Relaxed structures from a DFT study of these cases:
- Si(NCO)4 adsorbed on bare Mo(110)
- the reaction Si(NCO)4 → Si(NCO)3* + NCO* on bare Mo(110)

They can include metastable forms and reference structures, such as a clean host or a free molecule. Learned potentials proposed many of the starting structures, and made any amorphous part.

A molecule (4 C, 4 N, 4 O and 1 Si atoms), relaxed in r2SCAN+rVV10:
13
pbc="F F F"
Si -0.099 -0.064 0.028
O 3.594 1.276 0.308
C 2.589 0.704 0.196
N 1.583 0.056 0.071
O -2.454 3.106 0.02
C -1.646 2.277 0.123
N -0.774 1.462 0.261
O -0.398 -2.473 3.15
C -0.484 -1.792 2.211
N -0.632 -1.103 1.24
O -0.278 -1.609 -3.607
C -0.405 -1.155 -2.544
N -0.597 -0.686 -1.456

A slab (4 C, 64 Mo, 4 N, 4 O and 1 Si atoms), relaxed in r2SCAN+rVV10 with the first 32 atoms held:
77
Lattice="10.8912 0 0 -3.6304 10.2683 0 0 0 27.5" pbc="T T F"
Mo 0.908 1.284 6
Mo 3.63 1.284 6
Mo 6.353 1.284 6
Mo 9.076 1.284 6
Mo 0 3.851 6
Mo 2.723 3.851 6
Mo 5.446 3.851 6
Mo 8.168 3.851 6
Mo -0.908 6.418 6
Mo 1.815 6.418 6
Mo 4.538 6.418 6
Mo 7.261 6.418 6
Mo -1.815 8.985 6
Mo 0.908 8.985 6
Mo 3.63 8.985 6
Mo 6.353 8.985 6
Mo 0 0 8.223
Mo 2.723 0 8.223
Mo 5.446 0 8.223
Mo 8.168 0 8.223
Mo -0.908 2.567 8.223
Mo 1.815 2.567 8.223
Mo 4.538 2.567 8.223
Mo 7.261 2.567 8.223
Mo -1.815 5.134 8.223
Mo 0.908 5.134 8.223
Mo 3.63 5.134 8.223
Mo 6.353 5.134 8.223
Mo -2.723 7.701 8.223
Mo 0 7.701 8.223
Mo 2.723 7.701 8.223
Mo 5.446 7.701 8.223
Mo 0.904 1.283 10.444
Mo 3.612 1.266 10.424
Mo -0.031 3.814 10.413
Mo 4.54 6.402 10.436
Mo 7.277 6.447 10.425
Mo 3.655 8.983 10.433
Mo 6.369 9.004 10.444
Mo 6.333 1.292 10.472
Mo 9.071 1.28 10.469
Mo 2.704 3.833 10.454
Mo 5.45 3.834 10.462
Mo 8.152 3.852 10.468
Mo -0.89 6.405 10.466
Mo 1.826 6.413 10.476
Mo -1.813 8.991 10.46
Mo 0.92 8.968 10.473
Mo 8.092 0.062 12.546
Mo 1.804 10.248 12.535
Mo 2.72 0.011 12.561
Mo 1.827 2.566 12.581
Mo 9.958 2.583 12.562
Mo 3.666 5.024 12.637
Mo -1.804 5.134 12.598
Mo 0.929 5.114 12.649
Mo 6.417 5.218 12.637
Mo -2.615 7.685 12.551
Mo 5.44 7.726 12.618
Mo 7.287 2.514 12.723
Mo 4.501 2.619 12.669
Mo 2.726 7.649 12.659
Mo -0.064 7.753 12.704
Mo 7.252 10.25 12.717
C 5.33 3.984 14.134
C 1.832 6.324 14.152
N 3.214 6.277 14.34
C 6.144 8.851 14.334
O 5.907 2.768 14.366
O 1.291 7.561 14.381
N 5.719 5.11 14.752
N 5.503 7.835 14.8
O 6.741 9.857 14.81
Si 4.69 6.403 15.253
N 4.344 6.359 16.898
C 4.609 6.104 18.043
O 4.812 5.878 19.165

A slab (4 C, 64 Mo, 4 N, 4 O and 1 Si atoms), relaxed in r2SCAN+rVV10 with the first 32 atoms held:
77
Lattice="10.8912 0 0 -3.6304 10.2683 0 0 0 27.5" pbc="T T F"
Mo 0.908 1.284 6
Mo 3.63 1.284 6
Mo 6.353 1.284 6
Mo 9.076 1.284 6
Mo 0 3.851 6
Mo 2.723 3.851 6
Mo 5.446 3.851 6
Mo 8.168 3.851 6
Mo -0.908 6.418 6
Mo 1.815 6.418 6
Mo 4.538 6.418 6
Mo 7.261 6.418 6
Mo -1.815 8.985 6
Mo 0.908 8.985 6
Mo 3.63 8.985 6
Mo 6.353 8.985 6
Mo 0 0 8.223
Mo 2.723 0 8.223
Mo 5.446 0 8.223
Mo 8.168 0 8.223
Mo -0.908 2.567 8.223
Mo 1.815 2.567 8.223
Mo 4.538 2.567 8.223
Mo 7.261 2.567 8.223
Mo -1.815 5.134 8.223
Mo 0.908 5.134 8.223
Mo 3.63 5.134 8.223
Mo 6.353 5.134 8.223
Mo -2.723 7.701 8.223
Mo 0 7.701 8.223
Mo 2.723 7.701 8.223
Mo 5.446 7.701 8.223
Mo 3.641 1.292 10.422
Mo 9.117 1.32 10.393
Mo -0.006 3.848 10.437
Mo 8.159 3.849 10.447
Mo 5.441 3.86 10.444
Mo -0.939 6.417 10.437
Mo 7.24 6.409 10.422
Mo 0.928 1.273 10.465
Mo 6.371 1.293 10.454
Mo 2.715 3.853 10.451
Mo 1.815 6.421 10.459
Mo 4.521 6.435 10.494
Mo -1.801 8.98 10.466
Mo 0.922 8.982 10.506
Mo 3.644 8.995 10.464
Mo 6.371 8.975 10.482
Mo -0.897 2.58 12.544
Mo 9.047 5.138 12.55
Mo 8.237 0.039 12.606
Mo 10.857 0.046 12.595
Mo 5.402 0.144 12.622
Mo 1.837 2.512 12.584
Mo 4.525 2.548 12.584
Mo 7.261 2.57 12.567
Mo 0.857 5.104 12.576
Mo 6.336 5.127 12.574
Mo 0.042 7.63 12.627
Mo 2.71 0.009 12.719
Mo 3.622 5.076 12.655
Mo 5.525 7.638 12.669
Mo 8.154 7.643 12.702
Mo 2.845 7.854 12.77
C 2.269 5.824 14.165
C -1.576 8.867 14.201
C 3.761 9.232 14.192
N 1.325 6.821 14.269
O 4.267 7.985 14.427
N -0.232 8.957 14.395
N 2.396 9.335 14.423
O -2.445 8.121 14.777
O 3.151 5.44 14.959
Si 1.186 8.333 15.154
N 1.169 8.269 16.822
C 1.45 7.737 17.867
O 1.692 7.271 18.9

A slab (4 C, 64 Mo, 4 N, 4 O and 1 Si atoms), relaxed in r2SCAN+rVV10 with the first 32 atoms held:
77
Lattice="10.8912 0 0 -3.6304 10.2683 0 0 0 27.5" pbc="T T F"
Mo 0.908 1.284 6
Mo 3.63 1.284 6
Mo 6.353 1.284 6
Mo 9.076 1.284 6
Mo 0 3.851 6
Mo 2.723 3.851 6
Mo 5.446 3.851 6
Mo 8.168 3.851 6
Mo -0.908 6.418 6
Mo 1.815 6.418 6
Mo 4.538 6.418 6
Mo 7.261 6.418 6
Mo -1.815 8.985 6
Mo 0.908 8.985 6
Mo 3.63 8.985 6
Mo 6.353 8.985 6
Mo 0 0 8.223
Mo 2.723 0 8.223
Mo 5.446 0 8.223
Mo 8.168 0 8.223
Mo -0.908 2.567 8.223
Mo 1.815 2.567 8.223
Mo 4.538 2.567 8.223
Mo 7.261 2.567 8.223
Mo -1.815 5.134 8.223
Mo 0.908 5.134 8.223
Mo 3.63 5.134 8.223
Mo 6.353 5.134 8.223
Mo -2.723 7.701 8.223
Mo 0 7.701 8.223
Mo 2.723 7.701 8.223
Mo 5.446 7.701 8.223
Mo 6.332 1.245 10.39
Mo 5.441 3.85 10.447
Mo -0.898 6.432 10.432
Mo 1.821 6.398 10.447
Mo 4.519 6.38 10.417
Mo 3.621 8.954 10.449
Mo 0.896 1.311 10.45
Mo 3.629 1.284 10.462
Mo 9.094 1.279 10.475
Mo 2.716 3.848 10.458
Mo -0.004 3.868 10.459
Mo 8.171 3.852 10.454
Mo 7.263 6.411 10.492
Mo -1.828 9.001 10.469
Mo 0.911 8.952 10.454
Mo 6.37 8.987 10.47
Mo 7.221 2.581 12.516
Mo 2.766 0.051 12.565
Mo 1.782 2.581 12.586
Mo 4.528 2.635 12.592
Mo 0.88 5.124 12.579
Mo 3.675 5.117 12.585
Mo -1.78 5.161 12.622
Mo -0.013 7.727 12.553
Mo 5.497 7.658 12.636
Mo 4.486 10.213 12.578
Mo -0.003 0.021 12.724
Mo 5.417 0.101 12.652
Mo -0.878 2.541 12.728
Mo 6.351 5.222 12.715
Mo -2.609 7.72 12.669
Mo 2.756 7.678 12.679
C 8.001 3.685 14.016
C 6.269 8.933 14.148
C 2.859 9.236 14.219
N 6.838 0.257 14.404
N 8.61 2.511 14.432
O 7.629 8.834 14.365
N 5.848 10.247 14.385
O 7.957 4.889 14.514
O 2.853 8.182 14.903
Si 8.281 0.961 15.133
N 8.209 0.964 16.804
C 8.572 0.725 17.926
O 8.881 0.519 19.025

A slab (4 C, 64 Mo, 4 N, 4 O and 1 Si atoms), relaxed in r2SCAN+rVV10 with the first 32 atoms held:
77
Lattice="10.8912 0 0 -3.6304 10.2683 0 0 0 27.5" pbc="T T F"
Mo 0.908 1.284 6
Mo 3.63 1.284 6
Mo 6.353 1.284 6
Mo 9.076 1.284 6
Mo 0 3.851 6
Mo 2.723 3.851 6
Mo 5.446 3.851 6
Mo 8.168 3.851 6
Mo -0.908 6.418 6
Mo 1.815 6.418 6
Mo 4.538 6.418 6
Mo 7.261 6.418 6
Mo -1.815 8.985 6
Mo 0.908 8.985 6
Mo 3.63 8.985 6
Mo 6.353 8.985 6
Mo 0 0 8.223
Mo 2.723 0 8.223
Mo 5.446 0 8.223
Mo 8.168 0 8.223
Mo -0.908 2.567 8.223
Mo 1.815 2.567 8.223
Mo 4.538 2.567 8.223
Mo 7.261 2.567 8.223
Mo -1.815 5.134 8.223
Mo 0.908 5.134 8.223
Mo 3.63 5.134 8.223
Mo 6.353 5.134 8.223
Mo -2.723 7.701 8.223
Mo 0 7.701 8.223
Mo 2.723 7.701 8.223
Mo 5.446 7.701 8.223
Mo 3.595 1.262 10.402
Mo 6.334 1.273 10.447
Mo 9.055 1.282 10.436
Mo 5.437 3.833 10.431
Mo -0.888 6.422 10.448
Mo 1.841 6.417 10.435
Mo 7.268 6.438 10.429
Mo -1.791 9.008 10.412
Mo 0.886 1.297 10.464
Mo -0.016 3.857 10.474
Mo 2.717 3.855 10.481
Mo 8.166 3.851 10.502
Mo 4.552 6.405 10.479
Mo 0.92 8.977 10.453
Mo 3.643 8.97 10.459
Mo 6.358 8.988 10.456
Mo -0.923 10.255 12.538
Mo 8.18 0.009 12.577
Mo 10.871 0.038 12.596
Mo 1.836 2.515 12.598
Mo 4.486 2.481 12.583
Mo 6.347 5.179 12.57
Mo 0.009 7.678 12.562
Mo 2.777 7.683 12.575
Mo -2.687 7.763 12.551
Mo 1.8 10.247 12.567
Mo -0.897 2.548 12.701
Mo 7.231 2.486 12.675
Mo 3.655 5.134 12.666
Mo 0.926 5.172 12.681
Mo 9.042 5.16 12.711
Mo 5.412 7.801 12.764
C 5.616 3.384 14.149
C -0.174 3.914 14.204
C 7.049 6.937 14.155
O 5.056 4.635 14.264
N 7.667 5.708 14.31
N 9.393 3.773 14.44
N 6.782 3.08 14.744
O 0.729 4.613 14.778
O 6.022 7.365 14.795
Si 7.927 4.266 15.252
N 8.074 4.446 16.908
C 8.252 5.062 17.926
O 8.416 5.609 18.937

A slab (4 C, 64 Mo, 4 N, 4 O and 1 Si atoms), relaxed in r2SCAN+rVV10 with the first 32 atoms held:
77
Lattice="10.8912 0 0 -3.6304 10.2683 0 0 0 27.5" pbc="T T F"
Mo 0.908 1.284 6
Mo 3.63 1.284 6
Mo 6.353 1.284 6
Mo 9.076 1.284 6
Mo 0 3.851 6
Mo 2.723 3.851 6
Mo 5.446 3.851 6
Mo 8.168 3.851 6
Mo -0.908 6.418 6
Mo 1.815 6.418 6
Mo 4.538 6.418 6
Mo 7.261 6.418 6
Mo -1.815 8.985 6
Mo 0.908 8.985 6
Mo 3.63 8.985 6
Mo 6.353 8.985 6
Mo 0 0 8.223
Mo 2.723 0 8.223
Mo 5.446 0 8.223
Mo 8.168 0 8.223
Mo -0.908 2.567 8.223
Mo 1.815 2.567 8.223
Mo 4.538 2.567 8.223
Mo 7.261 2.567 8.223
Mo -1.815 5.134 8.223
Mo 0.908 5.134 8.223
Mo 3.63 5.134 8.223
Mo 6.353 5.134 8.223
Mo -2.723 7.701 8.223
Mo 0 7.701 8.223
Mo 2.723 7.701 8.223
Mo 5.446 7.701 8.223
Mo 0.902 1.303 10.443
Mo 6.342 1.264 10.414
Mo 5.439 3.851 10.449
Mo -0.896 6.435 10.423
Mo 1.816 6.401 10.444
Mo 4.509 6.385 10.405
Mo 3.618 8.958 10.448
Mo 3.632 1.279 10.461
Mo 9.088 1.277 10.479
Mo 2.711 3.844 10.452
Mo 8.178 3.847 10.473
Mo -0.01 3.871 10.462
Mo 7.275 6.407 10.479
Mo -1.825 8.996 10.464
Mo 0.917 8.96 10.455
Mo 6.37 8.986 10.463
Mo 2.755 0.046 12.564
Mo 1.784 2.569 12.585
Mo 4.531 2.627 12.594
Mo 7.243 2.65 12.604
Mo 0.876 5.116 12.57
Mo 3.647 5.112 12.579
Mo 6.296 5.177 12.62
Mo 5.49 7.646 12.61
Mo -0.003 7.74 12.554
Mo 4.48 10.207 12.58
Mo 5.428 0.113 12.662
Mo -0.868 2.51 12.674
Mo -1.779 5.186 12.695
Mo -2.611 7.678 12.66
Mo 2.741 7.673 12.677
Mo 7.26 10.258 12.726
C 6.297 8.864 14.14
C 8.139 3.691 14.161
C 2.862 9.219 14.222
N 6.858 0.229 14.419
N 8.656 2.418 14.39
O 7.65 8.776 14.37
N 5.86 10.169 14.379
O 8.514 4.793 14.71
O 2.834 8.158 14.896
Si 8.322 0.897 15.14
N 8.259 0.933 16.81
C 8.659 0.739 17.928
O 9.002 0.574 19.024

A slab (4 C, 64 Mo, 4 N, 4 O and 1 Si atoms), relaxed in r2SCAN+rVV10 with the first 32 atoms held:
77
Lattice="10.8912 0 0 -3.6304 10.2683 0 0 0 27.5" pbc="T T F"
Mo 0.908 1.284 6
Mo 3.63 1.284 6
Mo 6.353 1.284 6
Mo 9.076 1.284 6
Mo 0 3.851 6
Mo 2.723 3.851 6
Mo 5.446 3.851 6
Mo 8.168 3.851 6
Mo -0.908 6.418 6
Mo 1.815 6.418 6
Mo 4.538 6.418 6
Mo 7.261 6.418 6
Mo -1.815 8.985 6
Mo 0.908 8.985 6
Mo 3.63 8.985 6
Mo 6.353 8.985 6
Mo 0 0 8.223
Mo 2.723 0 8.223
Mo 5.446 0 8.223
Mo 8.168 0 8.223
Mo -0.908 2.567 8.223
Mo 1.815 2.567 8.223
Mo 4.538 2.567 8.223
Mo 7.261 2.567 8.223
Mo -1.815 5.134 8.223
Mo 0.908 5.134 8.223
Mo 3.63 5.134 8.223
Mo 6.353 5.134 8.223
Mo -2.723 7.701 8.223
Mo 0 7.701 8.223
Mo 2.723 7.701 8.223
Mo 5.446 7.701 8.223
Mo 0.906 1.278 10.447
Mo 3.62 1.277 10.438
Mo 6.343 1.287 10.438
Mo 9.083 1.298 10.436
Mo -0.019 3.834 10.428
Mo -1.767 9.01 10.412
Mo 3.665 9.032 10.367
Mo 2.704 3.849 10.454
Mo 5.43 3.858 10.474
Mo 8.152 3.869 10.492
Mo -0.898 6.416 10.495
Mo 1.814 6.402 10.451
Mo 4.546 6.398 10.504
Mo 7.268 6.426 10.473
Mo 0.921 8.975 10.461
Mo 6.375 8.985 10.45
Mo 2.795 7.785 12.549
Mo 4.498 2.509 12.582
Mo 7.302 2.489 12.639
Mo -0.891 2.568 12.576
Mo 1.781 2.569 12.565
Mo 0.892 5.094 12.636
Mo -2.669 7.718 12.628
Mo 1.808 10.248 12.571
Mo -3.622 10.258 12.574
Mo -0.89 10.251 12.551
Mo 4.554 10.262 12.556
Mo -1.779 5.057 12.674
Mo -0.031 7.661 12.7
Mo 5.34 7.81 12.652
Mo 3.615 5.041 12.781
Mo 6.421 5.275 12.783
C 5.959 3.184 14.143
C 2.333 6.572 14.175
C 7.287 6.674 14.208
N 5.022 4.158 14.283
O 0.982 6.393 14.316
O 7.826 5.428 14.426
N 5.907 6.718 14.44
N 3.174 5.78 14.845
O 6.878 2.796 14.9
Si 4.808 5.607 15.262
N 5.104 5.486 16.906
C 5.919 5.304 17.778
O 6.65 5.136 18.662

A slab (4 C, 64 Mo, 4 N, 4 O and 1 Si atoms), relaxed in r2SCAN+rVV10 with the first 32 atoms held:
77
Lattice="10.8912 0 0 -3.6304 10.2683 0 0 0 27.5" pbc="T T F"
Mo 0.908 1.284 6
Mo 3.63 1.284 6
Mo 6.353 1.284 6
Mo 9.076 1.284 6
Mo 0 3.851 6
Mo 2.723 3.851 6
Mo 5.446 3.851 6
Mo 8.168 3.851 6
Mo -0.908 6.418 6
Mo 1.815 6.418 6
Mo 4.538 6.418 6
Mo 7.261 6.418 6
Mo -1.815 8.985 6
Mo 0.908 8.985 6
Mo 3.63 8.985 6
Mo 6.353 8.985 6
Mo 0 0 8.223
Mo 2.723 0 8.223
Mo 5.446 0 8.223
Mo 8.168 0 8.223
Mo -0.908 2.567 8.223
Mo 1.815 2.567 8.223
Mo 4.538 2.567 8.223
Mo 7.261 2.567 8.223
Mo -1.815 5.134 8.223
Mo 0.908 5.134 8.223
Mo 3.63 5.134 8.223
Mo 6.353 5.134 8.223
Mo -2.723 7.701 8.223
Mo 0 7.701 8.223
Mo 2.723 7.701 8.223
Mo 5.446 7.701 8.223
Mo 3.601 1.246 10.395
Mo 0.91 1.318 10.418
Mo -0.028 3.821 10.404
Mo 4.523 6.395 10.447
Mo 7.265 6.461 10.447
Mo 6.364 9.029 10.414
Mo 6.352 1.276 10.479
Mo 9.048 1.298 10.481
Mo 2.71 3.832 10.452
Mo 5.471 3.84 10.45
Mo 8.163 3.858 10.454
Mo -0.902 6.414 10.469
Mo 1.825 6.418 10.486
Mo -1.82 8.982 10.452
Mo 0.923 8.963 10.472
Mo 3.66 8.983 10.451
Mo 2.753 0.004 12.548
Mo 0.025 0.03 12.562
Mo 5.439 0.005 12.569
Mo 4.519 2.537 12.595
Mo -0.912 2.586 12.56
Mo 1.806 2.574 12.552
Mo 0.897 5.119 12.637
Mo 3.674 5.054 12.64
Mo -1.816 5.164 12.588
Mo 6.417 5.156 12.599
Mo 5.447 7.729 12.627
Mo 8.084 0.068 12.716
Mo -2.659 7.694 12.677
Mo 2.694 7.673 12.699
Mo -0.087 7.778 12.695
Mo 7.315 2.557 12.824
N 7.045 8.752 14.018
C 5.754 9.16 14.147
C 5.595 3.433 14.191
C 1.714 6.346 14.161
N 5.19 4.742 14.311
N 3.066 6.252 14.363
O 1.204 7.587 14.401
Si 4.779 6.409 14.696
O 6.67 2.963 14.766
O 5.126 9.974 14.873
N 5.135 6.812 16.302
C 5.725 7.591 17.012
O 6.272 8.3 17.752
